Relaxed surfaces of Rb2I2K (P3m1)

Miller indices refer to the conventional cell with roughly a = 5.1 Å, c = 24.1 Å. A slab's termination, or an adsorbate's site, needn't be the most stable one. Unless it was free, the lattice is the bulk crystal's, which may come from another functional.

A (0001) slab (4 I, 2 K and 4 Rb atoms), relaxed in r2SCAN+rVV10 with the first 6 atoms held:
10
Lattice="5.0407 0 0 -2.5204 4.3654 0 0 0 37.1708" pbc="T T F"
Rb 2.52 1.455 12.376
I 0 0 14.556
Rb 0 2.91 16.723
I 2.52 1.455 18.903
Rb 0 0 21.071
I 0 2.91 23.269
Rb 0 0 7.924
I 0 2.91 10.188
K 2.52 1.455 25.307
K 0 2.91 29.024

A (0001) slab (4 I, 2 K and 4 Rb atoms), relaxed in r2SCAN+rVV10 with the first 5 atoms held:
10
Lattice="5.0407 0 0 -2.5204 4.3654 0 0 0 37.3443" pbc="T T F"
I 0 2.91 14.272
Rb 2.52 1.455 16.45
I 0 0 18.631
Rb 0 2.91 20.798
I 2.52 1.455 22.977
K 0 2.91 8.1
Rb 0 0 12.03
Rb 0 0 25.148
I 0 2.91 27.366
K 2.52 1.455 29.421
